Relaxed surfaces of CaPtGe (Pnma)

Miller indices refer to the conventional cell with roughly a = 7.2 Å, b = 4.4 Å, c = 7.6 Å. A slab's termination, or an adsorbate's site, needn't be the most stable one. Unless it was free, the lattice is the bulk crystal's, which may come from another functional.

A (101) slab (8 Ca, 8 Ge and 8 Pt atoms), relaxed in r2SCAN:
24
Lattice="4.4184 0 0 0 10.3239 0 0 0 23.38" pbc="T T F"
Ca 1.105 4.278 7.507
Ca 3.314 9.408 7.497
Ge 3.314 2.17 7.81
Pt 1.105 7.344 8.006
Ge 3.314 6.403 8.413
Pt 1.105 1.221 8.477
Pt 3.314 4.167 9.587
Ge 1.105 9.263 9.638
Ge 1.105 3.119 10.431
Ca 3.314 1.015 10.672
Ca 1.105 6.252 10.738
Pt 3.314 8.376 10.668
Ca 3.314 4.072 12.642
Pt 1.105 1.948 12.712
Ca 1.105 9.309 12.708
Ge 3.314 7.205 12.949
Ge 3.314 1.061 13.742
Pt 1.105 6.157 13.793
Pt 3.314 9.103 14.903
Ge 1.105 3.921 14.967
Pt 3.314 2.98 15.374
Ge 1.105 8.154 15.57
Ca 1.105 0.915 15.883
Ca 3.314 6.045 15.873

A (211) slab (16 Ca, 16 Ge and 16 Pt atoms), relaxed in r2SCAN:
48
Lattice="8.6358 0 0 4.1145 10.4487 0 0 0 24.4391" pbc="T T F"
Ge 7.638 0.625 7.786
Ca 3.057 3.422 8.12
Pt 9.715 5.931 8.061
Ca 5.063 8.686 8.058
Ge 3.319 0.298 8.306
Ca 7.842 3.656 8.254
Ca 9.827 8.822 8.322
Ge 7.461 6.794 8.403
Pt 5.435 5.472 8.507
Pt 5.458 1.509 8.567
Pt 1.091 1.187 8.938
Ge 3.223 6.323 9.122
Ge 5.439 3.522 10.114
Pt 7.463 8.705 10.114
Ge 9.737 2.934 10.731
Pt 11.81 8.285 10.666
Ca 7.242 0.992 10.847
Ca 9.29 6.126 10.89
Ge 5.269 9.786 10.907
Ca 3.62 1.223 11.149
Pt 3.174 4.426 11.061
Ca 5.662 6.491 11.131
Pt 7.514 3.874 11.624
Ge 9.597 9.023 11.689
Pt 1.122 1.057 12.815
Ge 3.153 6.357 12.75
Ca 5.015 3.708 13.29
Ca 7.089 8.89 13.309
Pt 5.461 0.506 13.378
Ge 7.481 5.595 13.533
Ca 12.096 9.254 13.55
Ca 10.03 3.939 13.593
Ge 7.535 1.998 13.708
Pt 9.576 7.095 13.773
Ge 3.196 1.41 14.325
Pt 5.287 6.675 14.325
Ge 9.527 9.057 15.317
Pt 7.545 3.745 15.501
Pt 3.178 3.423 15.872
Pt 7.315 9.908 15.932
Ge 5.289 8.586 16.036
Ge 5.317 4.633 16.133
Ca 2.923 6.558 16.118
Ca 0.794 1.276 16.185
Ca 5.579 1.51 16.319
Ca 7.687 6.694 16.381
Pt 11.671 9.449 16.378
Ge 9.634 4.307 16.653

A (010) slab (12 Ca, 12 Ge and 12 Pt atoms), relaxed in r2SCAN:
36
Lattice="7.1783 0 0 0 7.4199 0 0 0 26.066" pbc="T T F"
Ge 1.065 4.302 7.447
Ge 4.654 6.828 7.447
Ca 0.064 1.244 7.471
Ca 3.653 2.466 7.471
Pt 5.773 4.622 7.698
Pt 2.184 6.508 7.698
Ge 2.315 0.615 9.691
Pt 4.954 0.761 9.662
Pt 1.365 2.949 9.662
Ge 5.904 3.095 9.691
Ca 3.509 5.122 9.815
Ca 7.099 6.008 9.815
Ge 1.292 4.307 11.907
Pt 5.749 4.367 11.944
Pt 2.16 6.762 11.944
Ge 4.881 6.823 11.907
Ca 0.05 1.467 11.955
Ca 3.639 2.243 11.955
Pt 5.019 0.657 14.123
Pt 1.429 3.052 14.123
Ca 3.539 5.176 14.111
Ca 7.128 5.953 14.111
Ge 2.298 0.597 14.159
Ge 5.887 3.113 14.159
Ca 0.08 1.412 16.251
Ca 3.669 2.298 16.251
Ge 1.274 4.325 16.375
Pt 5.814 4.471 16.404
Pt 2.224 6.659 16.404
Ge 4.863 6.805 16.375
Pt 4.995 0.912 18.368
Pt 1.405 2.798 18.368
Ge 2.524 0.592 18.619
Ge 6.113 3.118 18.619
Ca 3.526 4.954 18.595
Ca 7.115 6.176 18.595

A (112) slab (16 Ca, 16 Ge and 16 Pt atoms), relaxed in r2SCAN:
48
Lattice="8.4291 0 0 -3.797 10.5682 0 0 0 24.3457" pbc="T T F"
Ge -1.261 5.691 7.609
Ca 2.786 2.36 7.781
Ca 1.001 7.569 7.795
Pt 0.672 0.14 7.926
Ge 4.069 8.596 8.001
Pt 6.184 3.51 8.279
Ge -0.816 9.968 8.462
Ca 5.939 0.442 8.552
Pt 0.853 4.63 8.621
Ca 4.071 5.639 8.561
Pt -2.093 7.768 8.73
Ge -0.107 2.303 8.864
Ge 4.758 2.919 10.18
Pt 2.797 8.268 10.167
Ge 1.768 5.971 10.533
Pt 3.596 0.715 10.569
Ca -1.32 4.909 10.615
Ca -3.24 10.227 10.603
Ge 5.137 7.263 11.047
Ca -0.238 8.288 11.138
Pt 7.149 1.966 11.199
Ca 1.755 3 11.255
Pt 4.049 4.967 11.54
Ge 2.059 10.317 11.501
Ge 2.573 0.252 12.845
Pt 0.583 5.602 12.805
Ca 2.877 7.569 13.091
Pt -2.517 8.603 13.147
Ca 4.871 2.281 13.208
Ge -0.505 3.305 13.299
Ca 7.872 0.342 13.742
Ca 5.952 5.659 13.73
Ge 2.864 4.597 13.813
Pt 1.036 9.853 13.777
Pt 1.835 2.301 14.179
Ge -0.126 7.649 14.166
Ge 4.74 8.265 15.482
Pt 6.725 2.8 15.615
Pt 3.779 5.938 15.724
Ca 0.561 4.929 15.784
Ca -1.306 10.126 15.794
Ge 5.448 0.6 15.883
Pt -1.552 7.058 16.067
Ge 0.564 1.972 16.345
Pt 3.96 10.429 16.42
Ca 3.631 2.999 16.551
Ca 1.846 8.208 16.564
Ge 5.893 4.877 16.736

A (011) slab (12 Ca, 12 Ge and 12 Pt atoms), relaxed in r2SCAN:
36
Lattice="7.1783 0 0 0 8.6358 0 0 0 26.0036" pbc="T T F"
Ca 7.03 1.744 7.723
Ca 3.737 6.062 7.723
Ge 2.403 3.317 8.558
Ge 1.186 7.635 8.558
Pt 4.925 3.526 8.837
Pt 5.842 7.843 8.837
Pt 2.112 1.062 9.747
Pt 1.477 5.38 9.747
Ge 4.716 1.181 9.782
Ge 6.052 5.498 9.782
Ca 0.056 2.909 10.946
Ca 3.533 7.226 10.946
Ca 3.638 3.653 11.38
Ca 7.129 7.971 11.38
Ge 2.297 1.081 12.336
Ge 1.292 5.399 12.336
Pt 4.969 1.161 12.384
Pt 5.799 5.479 12.384
Pt 1.38 3.157 13.619
Pt 2.209 7.475 13.619
Ge 5.886 3.237 13.667
Ge 4.881 7.554 13.667
Ca 0.049 0.665 14.623
Ca 3.54 4.983 14.623
Ca 3.645 1.409 15.057
Ca 7.122 5.727 15.057
Ge 1.127 3.137 16.222
Ge 2.463 7.455 16.222
Pt 5.701 3.256 16.257
Pt 5.066 7.573 16.257
Pt 1.336 0.792 17.166
Pt 2.253 5.11 17.166
Ge 5.992 1.001 17.445
Ge 4.776 5.319 17.445
Ca 3.441 2.574 18.28
Ca 0.148 6.891 18.28

A (013) slab (20 Ca, 20 Ge and 20 Pt atoms), relaxed in r2SCAN:
60
Lattice="7.1783 0 0 0 15.1906 0 0 0 24.3439" pbc="T T F"
Ca 7.064 7.251 7.513
Ca 3.703 14.846 7.513
Ge 4.971 2.501 7.86
Ge 2.241 5.178 7.895
Ge 5.796 10.096 7.86
Ge 1.348 12.773 7.895
Pt 2.562 2.714 8.029
Pt 1.027 10.309 8.029
Ca 0.11 0.339 8.132
Pt 4.712 5.001 8.102
Ca 3.48 7.934 8.132
Pt 6.056 12.596 8.102
Ca 0.065 3.603 9.591
Ca 3.524 11.199 9.591
Ge 2.368 1.244 9.991
Pt 1.274 6.307 9.995
Ge 5.745 6.284 9.977
Ge 1.221 8.839 9.991
Pt 2.315 13.903 9.995
Ge 5.023 13.879 9.977
Pt 5.135 1.232 10.086
Pt 5.633 8.828 10.086
Ca 3.609 3.967 10.485
Ca 7.158 11.562 10.485
Ca 3.452 7.332 11.8
Ca 0.137 14.927 11.8
Pt 1.455 2.403 12.1
Pt 2.135 9.998 12.1
Ge 5.96 2.496 12.155
Ge 1.218 4.984 12.189
Pt 5.724 5.077 12.244
Ge 4.807 10.091 12.155
Ge 2.371 12.579 12.189
Pt 5.044 12.672 12.244
Ca 3.726 0.148 12.544
Ca 7.041 7.743 12.544
Ca 3.569 3.513 13.859
Ca 0.02 11.108 13.859
Pt 5.904 1.172 14.349
Pt 2.043 6.247 14.258
Pt 4.863 8.768 14.349
Pt 1.546 13.843 14.258
Ge 1.434 1.196 14.367
Ge 4.81 6.236 14.353
Ge 2.156 8.791 14.367
Ge 5.957 13.831 14.353
Ca 7.113 3.876 14.753
Ca 3.654 11.472 14.753
Pt 2.466 2.479 16.242
Ca 7.069 7.141 16.212
Pt 1.123 10.074 16.242
Ca 3.699 14.736 16.212
Pt 4.616 4.766 16.315
Pt 6.151 12.361 16.315
Ge 4.938 2.302 16.449
Ge 5.83 9.897 16.449
Ge 2.207 4.979 16.484
Ge 1.382 12.574 16.484
Ca 0.114 0.229 16.831
Ca 3.475 7.824 16.831

A (021) slab (20 Ca, 20 Ge and 20 Pt atoms), relaxed in r2SCAN:
60
Lattice="7.1783 0 0 0 15.4835 0 0 0 26.4393" pbc="T T F"
Ca 7.063 14.746 7.748
Ge 2.557 0.89 8.21
Pt 5.009 1.281 8.491
Ca 3.716 10.429 8.677
Ge 6.164 3.416 8.81
Pt 1.445 2.972 8.984
Ge 1.18 12.209 9.128
Ca 3.542 5.107 9.337
Pt 5.821 12.446 9.379
Ca 7.07 6.2 9.614
Pt 2.117 14.46 9.85
Ge 4.73 14.632 9.83
Ge 2.336 8.006 10.09
Pt 4.868 8.093 10.374
Ca 0.035 1.053 10.644
Pt 1.448 10.277 10.782
Ge 6.002 10.309 10.753
Ca 3.656 1.918 10.901
Ge 1.269 3.878 11.306
Pt 5.834 3.945 11.361
Ca 3.54 12.354 11.544
Ca 7.118 13.152 11.796
Pt 2.211 6.139 11.881
Ge 4.857 6.162 12.003
Ge 2.284 15.118 12.342
Pt 4.977 15.182 12.359
Ca 0.06 8.157 12.53
Ca 3.641 8.955 12.768
Pt 1.395 2.005 13.138
Ge 5.876 2.069 13.153
Ge 1.302 10.893 13.286
Pt 5.783 10.957 13.301
Ca 3.537 4.007 13.672
Ca 7.118 4.805 13.909
Pt 2.202 13.264 14.08
Ge 4.895 13.328 14.097
Ge 2.321 6.8 14.436
Pt 4.967 6.823 14.558
Ca 0.06 15.294 14.643
Ca 3.638 0.608 14.895
Pt 1.344 9.017 15.078
Ge 5.909 9.084 15.133
Ca 3.522 11.044 15.538
Ge 1.176 2.653 15.687
Pt 5.73 2.685 15.658
Ca 7.143 11.909 15.795
Pt 2.31 4.869 16.066
Ge 4.842 4.956 16.349
Ge 2.448 13.813 16.61
Pt 5.062 13.985 16.59
Ca 0.109 6.762 16.825
Pt 1.357 0.516 17.06
Ca 3.636 7.855 17.103
Ge 5.998 0.753 17.312
Pt 5.733 9.99 17.455
Ge 1.014 9.546 17.629
Ca 3.462 2.533 17.762
Pt 2.17 11.681 17.948
Ge 4.621 12.072 18.23
Ca 0.116 13.699 18.691

A (210) slab (16 Ca, 16 Ge and 16 Pt atoms), relaxed in r2SCAN:
48
Lattice="7.4199 0 0 0 11.385 0 0 0 25.3518" pbc="T T F"
Ca 2.177 3.155 7.8
Ca 1.533 8.847 7.8
Pt 0.861 0.572 7.942
Pt 2.849 6.264 7.942
Ge 3.187 0.005 8.229
Ge 0.523 5.698 8.229
Ge 6.72 2.268 8.814
Ge 4.41 7.96 8.814
Ca 5.181 4.893 9.095
Ca 5.949 10.585 9.095
Pt 4.37 1.811 9.451
Pt 6.76 7.503 9.451
Pt 0.639 3.916 10.261
Pt 3.071 9.609 10.261
Ca 1.449 0.847 10.705
Ca 2.261 6.539 10.705
Ge 3.073 3.424 10.923
Ge 0.637 9.116 10.923
Ge 4.327 0.062 11.544
Ge 6.803 5.755 11.544
Ca 5.932 2.624 11.961
Ca 5.198 8.317 11.961
Pt 4.379 5.192 12.247
Pt 6.751 10.885 12.247
Pt 3.041 1.667 13.105
Pt 0.669 7.359 13.105
Ca 1.488 4.235 13.391
Ca 2.222 9.927 13.391
Ge 0.617 1.104 13.807
Ge 3.093 6.797 13.807
Ge 4.347 3.435 14.429
Ge 6.783 9.127 14.429
Ca 5.159 0.32 14.647
Ca 5.971 6.012 14.647
Pt 6.781 2.943 15.091
Pt 4.349 8.635 15.091
Pt 3.05 5.048 15.901
Pt 0.66 10.741 15.901
Ca 2.239 1.966 16.257
Ca 1.471 7.659 16.257
Ge 0.7 4.591 16.538
Ge 3.01 10.284 16.538
Ge 6.897 1.161 17.123
Ge 4.233 6.854 17.123
Pt 4.571 0.595 17.41
Pt 6.559 6.287 17.41
Ca 5.243 3.704 17.551
Ca 5.886 9.397 17.551
